Relaxed structures: Zn(0001) on Mo2C(111) (ζ-Fe2N structure)

The metal film is strained to fit the substrate, and the learned potential PET-MAD placed it. DFT then relaxed the substrate's upper half and the film's two nearest planes, with the rest of the film rigid.

The substrate's slab alone (24 C and 48 Mo atoms), relaxed in r2SCAN+rVV10:
72
Lattice="7.0197 0 0 0.6768 13.955 0 0 0 28.7114" pbc="T T F"
Mo 2.748 0.836 5.5
Mo 6.596 7.814 5.5
Mo 5.554 0.463 6.064
C 4.188 2.102 6.064
C 2.575 5.329 6.086
Mo 2.382 7.441 6.064
C 1.017 9.079 6.064
C 6.423 12.306 6.086
Mo 4.606 5.487 6.278
Mo 1.435 12.465 6.278
Mo 0.549 5.262 6.608
Mo 4.397 12.239 6.608
C 0.608 3.217 6.891
Mo 2.688 3.382 6.91
C 4.456 10.195 6.891
Mo 6.536 10.36 6.91
C 6.091 6.743 7.039
C 2.92 13.72 7.039
Mo 5.583 3.144 7.264
Mo 2.412 10.121 7.264
Mo 0.728 1.204 7.472
Mo 4.576 8.181 7.472
Mo 3.727 0.91 8.03
Mo 0.555 7.887 8.03
Mo 2.688 6.031 8.271
Mo 6.537 13.009 8.271
Mo 5.586 5.739 8.809
Mo 2.415 12.717 8.809
Mo 0.778 3.809 9.06
Mo 4.626 10.787 9.06
C 0.285 0.193 9.286
C 5.719 3.682 9.286
C 4.134 7.171 9.286
C 2.548 10.659 9.286
Mo 3.641 3.549 9.51
Mo 7.489 10.526 9.51
Mo 5.911 1.667 9.886
Mo 2.739 8.644 9.886
C 3.815 1.529 10.08
C 2.189 4.955 10.085
C 0.644 8.506 10.08
C 6.037 11.933 10.085
Mo 1.723 1.365 10.323
Mo 5.571 8.343 10.323
Mo 0.777 6.443 10.542
Mo 4.625 13.42 10.542
Mo 3.652 6.126 11.07
Mo 7.5 13.103 11.07
Mo 5.789 4.29 11.322
Mo 2.618 11.267 11.322
Mo 1.767 3.978 11.904
Mo 5.615 10.956 11.904
Mo 3.939 2.05 12.102
Mo 0.767 9.027 12.102
C 7.273 5.431 12.305
C 4.102 12.409 12.305
Mo 6.83 1.809 12.45
C 1.894 1.969 12.479
Mo 3.658 8.786 12.45
C 5.742 8.947 12.479
Mo 5.796 6.903 12.749
Mo 2.625 13.881 12.749
Mo 1.738 6.68 13.077
Mo 5.586 13.657 13.077
C 5.339 3.107 13.29
Mo 3.959 4.73 13.29
C 3.768 6.837 13.263
C 2.167 10.085 13.29
Mo 0.788 11.708 13.29
C 7.616 13.814 13.263
Mo 6.779 4.369 13.855
Mo 3.608 11.346 13.855

The strained film alone (68 Zn atoms), relaxed in r2SCAN+rVV10:
68
Lattice="7.0197 0 0 0.6768 13.955 0 0 0 28.7114" pbc="T T F"
Zn 4.312 0.435 15.953
Zn 6.829 1.256 15.953
Zn 2.327 2.076 15.953
Zn 4.844 2.897 15.953
Zn 0.342 3.718 15.953
Zn 2.859 4.539 15.953
Zn 5.377 5.36 15.953
Zn 0.875 6.181 15.953
Zn 3.392 7.002 15.953
Zn 5.909 7.823 15.953
Zn 1.407 8.643 15.954
Zn 3.924 9.464 15.953
Zn 6.442 10.285 15.953
Zn 1.939 11.106 15.953
Zn 4.457 11.927 15.953
Zn 6.974 12.748 15.953
Zn 2.471 13.569 15.953
Zn 2.821 0.686 18.355
Zn 5.338 1.507 18.355
Zn 0.836 2.328 18.355
Zn 3.353 3.149 18.355
Zn 5.87 3.97 18.355
Zn 1.368 4.791 18.355
Zn 3.885 5.612 18.355
Zn 6.403 6.432 18.355
Zn 1.9 7.253 18.355
Zn 4.418 8.074 18.355
Zn 6.935 8.895 18.355
Zn 2.433 9.716 18.355
Zn 4.95 10.537 18.355
Zn 7.467 11.358 18.355
Zn 2.965 12.179 18.355
Zn 5.482 12.999 18.355
Zn 0.98 13.82 18.355
Zn 4.327 0.426 20.701
Zn 6.844 1.247 20.701
Zn 2.342 2.068 20.701
Zn 4.859 2.889 20.701
Zn 0.357 3.71 20.701
Zn 2.874 4.53 20.701
Zn 5.392 5.351 20.701
Zn 0.889 6.172 20.701
Zn 3.407 6.993 20.701
Zn 5.924 7.814 20.701
Zn 1.422 8.635 20.701
Zn 3.939 9.456 20.701
Zn 6.456 10.277 20.701
Zn 1.954 11.098 20.701
Zn 4.471 11.918 20.701
Zn 6.989 12.739 20.701
Zn 2.486 13.56 20.701
Zn 2.826 0.7 23.071
Zn 5.343 1.521 23.071
Zn 0.841 2.341 23.071
Zn 3.358 3.162 23.071
Zn 5.876 3.983 23.071
Zn 1.373 4.804 23.071
Zn 3.891 5.625 23.071
Zn 6.408 6.446 23.071
Zn 1.906 7.267 23.071
Zn 4.423 8.088 23.071
Zn 6.941 8.909 23.071
Zn 2.438 9.729 23.071
Zn 4.955 10.55 23.071
Zn 7.473 11.371 23.071
Zn 2.971 12.192 23.071
Zn 5.488 13.013 23.071
Zn 0.985 13.834 23.071
